Relaxed crystal structures

Pd2Tl (Pnma), relaxed in r2SCAN:
{"group": "Pnma", "cell": {"a": 5.822, "b": 4.229, "c": 8.463}, "sites": [["Pd", "4c", 0.0801, 0.25, 0.2326], ["Pd", "4c", 0.1485, 0.25, 0.5735], ["Tl", "4c", 0.174, 0.25, 0.8995]]}

TiPdBe (Pnma), relaxed in r2SCAN:
{"group": "Pnma", "cell": {"a": 6.476, "b": 3.275, "c": 7.472}, "sites": [["Ti", "4c", 0.0311, 0.25, 0.1681], ["Pd", "4c", 0.1523, 0.25, 0.5769], ["Be", "4c", 0.271, 0.25, 0.8761]]}

VPdBe (Pnma), relaxed in r2SCAN:
{"group": "Pnma", "cell": {"a": 6.684, "b": 2.826, "c": 7.733}, "sites": [["V", "4c", 0.0211, 0.25, 0.1299], ["Pd", "4c", 0.1466, 0.25, 0.5967], ["Be", "4c", 0.2884, 0.25, 0.8681]]}

ScPdBe (Pnma), relaxed in r2SCAN:
{"group": "Pnma", "cell": {"a": 6.523, "b": 3.824, "c": 7.253}, "sites": [["Sc", "4c", 0.021, 0.25, 0.1887], ["Pd", "4c", 0.1627, 0.25, 0.5676], ["Be", "4c", 0.2947, 0.25, 0.894]]}

ScPdAl (Pnma), relaxed in r2SCAN:
{"group": "Pnma", "cell": {"a": 6.467, "b": 4.325, "c": 7.534}, "sites": [["Sc", "4c", 0.0281, 0.25, 0.184], ["Al", "4c", 0.1497, 0.25, 0.5618], ["Pd", "4c", 0.2616, 0.25, 0.885]]}

PdBe2 (Pnma), relaxed in r2SCAN:
{"group": "Pnma", "cell": {"a": 5.4, "b": 3.58, "c": 6.284}, "sites": [["Pd", "4c", 0.0081, 0.25, 0.201], ["Be", "4c", 0.1801, 0.25, 0.5708], ["Be", "4c", 0.2684, 0.25, 0.9008]]}
